Relaxed structures from a DFT study of B on Si's site at the 30° Shockley partial in Si (Fd-3m)

They can include metastable forms and reference structures, such as a clean host or a free molecule. Learned potentials proposed many of the starting structures, and made any amorphous part.

The defect in the dipole's cell (BSi575, charge -1), relaxed in r2SCAN:
576
Lattice="20.5541 -18.8822 0.9265 19.5229 18.8822 -0.7957 0 0 15.3992" pbc="T T T"
Si 11.978 9.031 -0.319
Si 27.577 9.824 -0.264
Si 16.5 5.882 -0.151
Si 25.386 6.669 -0.176
Si 25.37 9.019 -0.184
Si 14.223 9.809 -0.202
Si 14.255 12.177 -0.181
Si 16.553 3.524 -0.086
Si 23.228 3.527 -0.072
Si 23.175 5.88 -0.125
Si 18.726 6.664 -0.123
Si 18.707 9.022 -0.138
Si 20.931 9.805 -0.134
Si 20.94 12.163 -0.105
Si 16.499 12.953 -0.115
Si 23.16 12.95 -0.131
Si 23.193 15.308 -0.065
Si 21.02 2.735 -0.047
Si 16.558 15.313 -0.041
Si 18.801 16.109 -0.016
Si 12.381 -0.413 0.14
Si 18.916 -0.405 0.081
Si 14.554 0.386 0.067
Si 21.121 0.381 0.061
Si 12.426 -2.781 0.266
Si 25.756 -2.749 0.252
Si 28.081 -6.659 0.402
Si 10.293 -6.036 0.435
Si 10.286 -3.727 0.436
Si 30.326 -3.444 0.444
Si 30.318 -5.836 0.503
Si 8.052 -6.726 0.555
Si 5.876 -2.768 0.672
Si 32.597 -2.715 0.829
Si 5.948 -0.385 0.85
Si 3.784 0.423 0.944
Si 39.552 -0.404 1.068
Si 37.36 0.401 1.121
Si 4.054 2.782 1.17
Si 6.326 3.538 1.245
Si 32.821 -0.374 1.283
Si 6.365 5.902 1.323
Si 33.118 3.61 1.434
Si 33.14 5.95 1.481
Si 8.617 6.651 1.519
Si 28.706 6.718 1.61
Si 28.699 9.056 1.634
Si 10.86 9.841 1.582
Si 9.184 -0.623 1.717
Si 10.947 2.695 1.679
Si 30.909 2.875 1.653
Si 13.132 5.879 1.679
Si 26.509 5.896 1.738
Si 15.353 9.028 1.735
Si 24.257 9.798 1.75
Si 13.172 3.515 1.761
Si 26.551 3.542 1.788
Si 19.843 5.877 1.811
Si 15.365 6.665 1.757
Si 22.061 6.661 1.801
Si 22.04 9.015 1.787
Si 17.587 9.808 1.783
Si 24.256 12.148 1.775
Si 17.606 12.169 1.812
Si 19.836 12.954 1.829
Si 28.831 -0.378 1.944
Si 24.479 0.387 1.939
Si 17.682 2.734 1.864
Si 24.352 2.741 1.853
Si 19.898 3.521 1.868
Si 19.887 15.312 1.901
Si 22.112 16.11 1.884
Si 15.599 -0.404 2.042
Si 22.274 -0.407 1.977
Si 11.246 0.367 2.036
Si 17.807 0.379 2.008
Si 17.965 -16.112 2.097
Si 20.19 -15.312 2.08
Si 20.179 -3.545 2.114
Si 15.73 -2.758 2.13
Si 22.396 -2.76 2.12
Si 20.239 -12.954 2.156
Si 15.828 -12.155 2.207
Si 22.468 -12.168 2.173
Si 15.832 -9.806 2.232
Si 22.475 -9.811 2.228
Si 18.048 -9.027 2.197
Si 24.709 -9.042 2.249
Si 18.018 -6.675 2.18
Si 24.701 -6.68 2.226
Si 13.577 -5.909 2.245
Si 20.238 -5.898 2.174
Si 13.531 -3.555 2.193
Si 26.9 -3.529 2.219
Si 26.933 -5.893 2.301
Si 9.171 -2.884 2.328
Si 29.124 -2.706 2.3
Si 30.891 0.615 2.264
Si 29.179 -9.848 2.409
Si 11.402 -9.065 2.354
Si 11.38 -6.727 2.372
Si 31.445 -6.658 2.463
Si 6.944 -5.955 2.5
Si 6.961 -3.616 2.546
Si 33.696 -5.905 2.661
Si 33.743 -3.539 2.737
Si 7.255 0.369 2.697
Si 36.012 -2.771 2.817
Si 2.715 -0.402 2.86
Si 0.525 0.406 2.913
Si 36.29 -0.416 3.04
Si 34.126 0.386 3.131
Si 7.472 2.711 3.151
Si 34.203 2.768 3.31
Si 32.036 6.719 3.427
Si 9.744 3.435 3.536
Si 29.795 3.718 3.545
Si 9.746 5.828 3.478
Si 29.794 6.027 3.546
Si 11.986 9.031 3.532
Si 11.983 6.649 3.578
Si 14.227 9.813 3.649
Si 27.587 9.809 3.585
Si 14.317 2.734 3.728
Si 27.656 2.768 3.715
Si 16.494 5.88 3.699
Si 23.184 5.879 3.723
Si 18.721 6.663 3.727
Si 25.395 6.672 3.671
Si 18.705 9.021 3.71
Si 25.372 9.023 3.665
Si 20.931 9.806 3.715
Si 14.251 12.183 3.674
Si 20.945 12.164 3.743
Si 16.494 12.955 3.74
Si 23.168 12.951 3.716
Si 27.696 0.4 3.84
Si 21.028 2.735 3.802
Si 16.544 3.522 3.767
Si 23.236 3.523 3.776
Si 16.547 15.315 3.818
Si 23.215 15.31 3.78
Si 18.787 16.109 3.84
Si 18.962 -0.416 3.926
Si 25.524 -0.403 3.914
Si 14.44 0.383 3.949
Si 21.162 0.38 3.901
Si 21.273 -16.106 4
Si 16.886 -15.308 4.047
Si 23.508 -15.292 4.032
Si 19.068 -2.776 4.042
Si 12.226 -0.43 4.047
Si 16.926 -12.951 4.114
Si 23.554 -12.924 4.123
Si 19.144 -12.161 4.094
Si 19.153 -9.803 4.124
Si 21.342 -6.689 4.114
Si 16.912 -5.898 4.111
Si 23.569 -5.908 4.14
Si 23.522 -3.552 4.068
Si 16.854 -3.547 4.054
Si 12.418 -2.776 4.124
Si 25.741 -2.751 4.107
Si 25.805 -12.179 4.165
Si 25.8 -9.813 4.209
Si 14.744 -9.031 4.18
Si 21.382 -9.042 4.19
Si 14.702 -6.682 4.158
Si 12.531 -9.832 4.251
Si 28.053 -9.041 4.309
Si 28.084 -6.661 4.254
Si 10.248 -5.916 4.293
Si 30.324 -5.842 4.349
Si 10.226 -3.554 4.3
Si 30.341 -3.453 4.288
Si 8.049 -6.726 4.407
Si 5.918 -2.789 4.514
Si 6.129 -0.426 4.636
Si 32.627 -2.732 4.659
Si 3.922 0.399 4.744
Si 30.935 0.612 4.721
Si 32.988 -0.4 5.03
Si 39.492 -0.404 4.958
Si 37.3 0.403 5.024
Si 4.077 2.764 5.002
Si 6.341 3.526 5.077
Si 6.375 5.895 5.163
Si 33.138 3.617 5.256
Si 33.151 5.955 5.327
Si 30.937 2.865 5.375
Si 8.623 6.649 5.363
Si 10.866 9.842 5.429
Si 10.919 2.681 5.545
Si 13.124 5.869 5.533
Si 28.7 6.721 5.508
Si 28.695 9.058 5.506
Si 13.157 3.5 5.616
Si 26.542 3.543 5.64
Si 26.503 5.897 5.595
Si 15.359 6.659 5.608
Si 22.063 6.661 5.646
Si 15.353 9.023 5.584
Si 22.038 9.014 5.636
Si 17.588 9.804 5.632
Si 24.255 9.796 5.6
Si 24.251 12.145 5.63
Si 28.986 -0.36 5.693
Si 17.686 2.738 5.709
Si 24.345 2.738 5.711
Si 19.901 3.523 5.715
Si 19.845 5.878 5.658
Si 17.61 12.164 5.659
Si 19.841 12.953 5.676
Si 19.894 15.311 5.744
Si 22.123 16.111 5.724
Si 15.634 -0.406 5.847
Si 17.831 0.384 5.825
Si 24.441 0.383 5.835
Si 20.184 -15.304 5.938
Si 22.246 -0.415 5.857
Si 17.959 -16.108 5.957
Si 20.243 -12.946 6.017
Si 22.448 -12.096 6.048
Si 18.03 -6.684 6.032
Si 13.537 -3.559 6.041
Si 20.187 -3.587 5.983
Si 15.736 -2.76 5.971
Si 22.388 -2.769 5.976
Si 11.089 0.348 5.987
Si 15.838 -12.148 6.055
Si 15.872 -9.801 6.098
Si 18.104 -9.034 6.094
Si 24.645 -9.042 6.123
Si 24.706 -6.681 6.083
Si 20.262 -5.952 6.073
Si 13.583 -5.911 6.087
Si 26.939 -5.884 6.148
Si 26.913 -3.518 6.065
Si 29.149 -2.693 6.135
Si 11.397 -9.069 6.175
Si 11.384 -6.732 6.173
Si 29.19 -9.85 6.252
Si 22.355 -9.721 6.268
Si 31.442 -6.656 6.317
Si 9.144 -2.873 6.306
Si 6.938 -5.959 6.355
Si 6.943 -3.621 6.425
Si 33.688 -5.898 6.519
Si 33.73 -3.528 6.603
Si 35.993 -2.763 6.677
Si 2.777 -0.401 6.656
Si 0.585 0.404 6.722
Si 7.09 0.397 6.651
Si 36.155 -0.398 6.934
Si 9.14 -0.62 6.961
Si 33.951 0.431 7.043
Si 7.443 2.728 7.021
Si 34.173 2.797 7.166
Si 9.74 5.832 7.331
Si 32.035 6.716 7.272
Si 9.729 3.444 7.392
Si 29.851 3.542 7.38
Si 29.835 5.904 7.387
Si 11.98 6.65 7.428
Si 11.986 9.03 7.381
Si 27.572 9.824 7.435
Si 16.499 5.885 7.548
Si 25.384 6.669 7.524
Si 25.366 9.019 7.515
Si 14.228 9.809 7.497
Si 14.257 12.178 7.519
Si 27.843 0.409 7.633
Si 14.331 2.734 7.574
Si 27.66 2.758 7.557
Si 16.552 3.527 7.614
Si 23.227 3.526 7.627
Si 23.174 5.879 7.574
Si 18.725 6.665 7.576
Si 18.706 9.022 7.562
Si 20.931 9.805 7.566
Si 20.939 12.163 7.595
Si 23.159 12.95 7.569
Si 16.5 12.953 7.584
Si 23.193 15.307 7.635
Si 25.629 -0.415 7.732
Si 21.02 2.734 7.653
Si 16.559 15.313 7.658
Si 18.801 16.109 7.683
Si 21.288 -16.11 7.839
Si 12.38 -0.412 7.84
Si 18.918 -0.412 7.78
Si 14.553 0.386 7.767
Si 21.12 0.38 7.76
Si 16.878 -15.29 7.9
Si 23.526 -15.31 7.86
Si 23.564 -12.951 7.938
Si 19.167 -12.096 7.937
Si 23.51 -3.582 7.913
Si 16.846 -3.548 7.904
Si 19.057 -2.766 7.878
Si 16.947 -12.924 7.963
Si 25.809 -12.182 8.005
Si 25.827 -9.811 8.03
Si 19.407 -9.722 7.962
Si 14.723 -9.036 8.015
B 21.37 -9.032 7.968
Si 21.358 -6.951 7.956
Si 14.694 -6.686 8.008
Si 23.523 -5.952 7.979
Si 16.908 -5.902 7.957
Si 12.425 -2.78 7.965
Si 25.738 -2.771 7.951
Si 12.507 -9.819 8.095
Si 28.07 -9.041 8.148
Si 28.084 -6.66 8.102
Si 10.292 -6.036 8.135
Si 10.285 -3.727 8.136
Si 30.327 -3.443 8.143
Si 30.319 -5.835 8.202
Si 8.051 -6.726 8.255
Si 5.877 -2.771 8.371
Si 32.598 -2.713 8.527
Si 5.949 -0.388 8.549
Si 3.785 0.417 8.641
Si 39.551 -0.404 8.767
Si 37.361 0.403 8.819
Si 4.058 2.773 8.86
Si 6.327 3.537 8.941
Si 32.823 -0.37 8.98
Si 6.366 5.902 9.014
Si 33.12 3.613 9.132
Si 33.145 5.952 9.177
Si 8.618 6.651 9.216
Si 28.704 6.717 9.308
Si 28.695 9.055 9.331
Si 10.868 9.841 9.278
Si 9.184 -0.623 9.417
Si 10.947 2.695 9.38
Si 30.911 2.876 9.351
Si 13.133 5.879 9.38
Si 26.508 5.894 9.437
Si 15.354 9.029 9.436
Si 13.172 3.516 9.461
Si 26.549 3.54 9.487
Si 19.843 5.877 9.51
Si 15.366 6.666 9.458
Si 22.061 6.661 9.5
Si 22.039 9.015 9.488
Si 17.588 9.809 9.483
Si 24.256 9.799 9.45
Si 24.255 12.148 9.475
Si 17.606 12.169 9.512
Si 19.836 12.954 9.529
Si 28.83 -0.38 9.643
Si 24.477 0.383 9.637
Si 17.681 2.736 9.562
Si 24.351 2.738 9.551
Si 19.898 3.522 9.567
Si 19.887 15.312 9.601
Si 22.112 16.11 9.584
Si 22.353 -9.728 9.674
Si 15.599 -0.405 9.741
Si 22.273 -0.413 9.675
Si 11.246 0.368 9.736
Si 17.806 0.382 9.702
Si 17.968 -16.109 9.794
Si 20.19 -15.307 9.775
Si 20.247 -12.949 9.837
Si 22.452 -12.105 9.839
Si 18.105 -9.035 9.841
Si 20.264 -5.949 9.819
Si 20.19 -3.583 9.795
Si 15.73 -2.76 9.826
Si 22.393 -2.767 9.812
Si 15.834 -12.15 9.899
Si 15.872 -9.803 9.911
Si 24.637 -9.049 9.912
Si 18.032 -6.685 9.88
Si 24.698 -6.69 9.908
Si 13.578 -5.909 9.941
Si 13.531 -3.555 9.892
Si 26.896 -3.534 9.915
Si 11.397 -9.066 10.047
Si 26.928 -5.896 9.997
Si 9.17 -2.883 10.028
Si 29.121 -2.707 9.998
Si 30.891 0.615 9.961
Si 29.19 -9.848 10.1
Si 11.381 -6.727 10.07
Si 31.447 -6.658 10.161
Si 6.944 -5.955 10.2
Si 6.961 -3.615 10.246
Si 33.697 -5.904 10.36
Si 33.743 -3.538 10.436
Si 7.254 0.369 10.397
Si 36.012 -2.771 10.516
Si 2.715 -0.402 10.558
Si 0.525 0.406 10.611
Si 36.291 -0.416 10.737
Si 34.126 0.386 10.83
Si 7.472 2.711 10.849
Si 34.203 2.768 11.008
Si 32.036 6.718 11.121
Si 9.744 3.435 11.235
Si 29.795 3.718 11.242
Si 9.746 5.828 11.175
Si 29.794 6.027 11.243
Si 11.987 9.031 11.232
Si 11.983 6.649 11.277
Si 14.227 9.813 11.35
Si 27.587 9.81 11.284
Si 14.317 2.734 11.428
Si 27.656 2.768 11.413
Si 16.494 5.88 11.399
Si 23.184 5.878 11.422
Si 18.721 6.663 11.427
Si 25.395 6.672 11.37
Si 18.705 9.021 11.411
Si 25.372 9.023 11.364
Si 20.931 9.806 11.416
Si 14.25 12.184 11.374
Si 20.945 12.165 11.443
Si 16.494 12.955 11.44
Si 23.168 12.952 11.416
Si 27.696 0.4 11.539
Si 21.028 2.734 11.5
Si 16.544 3.521 11.466
Si 23.236 3.523 11.474
Si 16.547 15.316 11.517
Si 23.215 15.311 11.48
Si 18.787 16.11 11.54
Si 18.962 -0.417 11.612
Si 25.524 -0.404 11.612
Si 14.44 0.383 11.648
Si 21.162 0.38 11.596
Si 21.273 -16.106 11.692
Si 16.886 -15.308 11.743
Si 23.508 -15.292 11.708
Si 21.383 -9.043 11.746
Si 16.854 -3.547 11.75
Si 19.068 -2.777 11.711
Si 12.226 -0.43 11.746
Si 16.926 -12.951 11.807
Si 23.555 -12.923 11.768
Si 19.145 -12.161 11.775
Si 19.154 -9.803 11.803
Si 14.743 -9.031 11.848
Si 21.342 -6.689 11.791
Si 16.912 -5.899 11.799
Si 23.569 -5.908 11.821
Si 23.522 -3.552 11.762
Si 12.418 -2.776 11.822
Si 25.741 -2.752 11.803
Si 25.805 -12.178 11.855
Si 12.531 -9.832 11.937
Si 25.799 -9.812 11.853
Si 14.702 -6.683 11.853
Si 28.083 -6.661 11.946
Si 28.052 -9.041 11.986
Si 10.248 -5.916 11.992
Si 30.324 -5.843 12.047
Si 10.226 -3.554 12
Si 30.34 -3.454 11.985
Si 8.048 -6.725 12.107
Si 5.917 -2.787 12.214
Si 6.127 -0.423 12.336
Si 32.626 -2.734 12.357
Si 3.92 0.406 12.441
Si 30.935 0.612 12.417
Si 32.986 -0.403 12.727
Si 39.492 -0.403 12.656
Si 37.299 0.4 12.722
Si 4.073 2.775 12.692
Si 6.339 3.528 12.773
Si 6.374 5.896 12.855
Si 33.136 3.615 12.954
Si 33.146 5.952 13.024
Si 30.935 2.865 13.073
Si 8.621 6.65 13.06
Si 10.86 9.842 13.125
Si 10.919 2.682 13.245
Si 13.123 5.869 13.233
Si 28.702 6.722 13.206
Si 28.698 9.059 13.203
Si 13.156 3.5 13.316
Si 26.544 3.545 13.338
Si 26.504 5.898 13.294
Si 15.359 6.658 13.309
Si 22.063 6.661 13.346
Si 15.351 9.023 13.285
Si 22.04 9.014 13.336
Si 17.587 9.804 13.333
Si 24.256 9.796 13.3
Si 24.251 12.146 13.329
Si 28.987 -0.359 13.392
Si 17.687 2.735 13.406
Si 24.347 2.742 13.409
Si 19.902 3.522 13.413
Si 19.846 5.878 13.357
Si 17.61 12.165 13.359
Si 19.841 12.953 13.376
Si 19.895 15.313 13.443
Si 22.123 16.115 13.424
Si 15.634 -0.405 13.545
Si 17.833 0.38 13.518
Si 24.444 0.387 13.533
Si 20.182 -15.311 13.633
Si 22.248 -0.408 13.555
Si 17.955 -16.112 13.654
Si 20.235 -12.952 13.698
Si 15.833 -12.152 13.747
Si 22.464 -12.163 13.714
Si 22.476 -9.806 13.716
Si 18.048 -9.027 13.738
Si 18.017 -6.675 13.732
Si 20.236 -5.9 13.716
Si 13.538 -3.559 13.739
Si 20.176 -3.547 13.662
Si 15.736 -2.759 13.667
Si 22.392 -2.761 13.668
Si 11.089 0.349 13.687
Si 15.833 -9.804 13.777
Si 24.711 -9.036 13.788
Si 24.707 -6.672 13.765
Si 13.582 -5.912 13.782
Si 26.943 -5.882 13.844
Si 26.915 -3.514 13.762
Si 29.151 -2.692 13.833
Si 29.181 -9.849 13.942
Si 11.402 -9.069 13.868
Si 11.384 -6.732 13.871
Si 31.44 -6.657 14.015
Si 9.144 -2.873 14.006
Si 6.938 -5.958 14.054
Si 6.943 -3.619 14.125
Si 33.687 -5.898 14.219
Si 33.729 -3.529 14.302
Si 35.992 -2.764 14.377
Si 2.778 -0.395 14.356
Si 0.584 0.405 14.422
Si 7.089 0.399 14.351
Si 36.153 -0.399 14.634
Si 9.139 -0.619 14.661
Si 33.945 0.422 14.742
Si 7.44 2.731 14.72
Si 34.16 2.785 14.866
Si 9.736 5.834 15.03
Si 32.036 6.717 14.972
Si 9.727 3.445 15.091
Si 29.853 3.545 15.079
Si 29.836 5.906 15.086
Si 11.977 6.65 15.128
Si 27.85 0.418 15.333
Si 14.331 2.734 15.274
Si 27.663 2.764 15.256
Si 25.637 -0.399 15.431
Si 21.287 -16.108 15.539
Si 16.863 -15.314 15.599
Si 23.526 -15.312 15.56
Si 23.574 -12.953 15.638
Si 19.135 -12.17 15.636
Si 16.843 -3.541 15.604
Si 23.531 -3.54 15.612
Si 19.052 -2.758 15.578
Si 16.913 -12.956 15.663
Si 25.818 -12.189 15.704
Si 19.149 -9.812 15.663
Si 25.832 -9.82 15.729
Si 14.716 -9.034 15.715
Si 21.374 -9.035 15.668
Si 14.687 -6.684 15.708
Si 21.352 -6.678 15.652
Si 16.898 -5.894 15.656
Si 23.58 -5.898 15.679
Si 12.502 -9.818 15.794
Si 28.072 -9.041 15.847
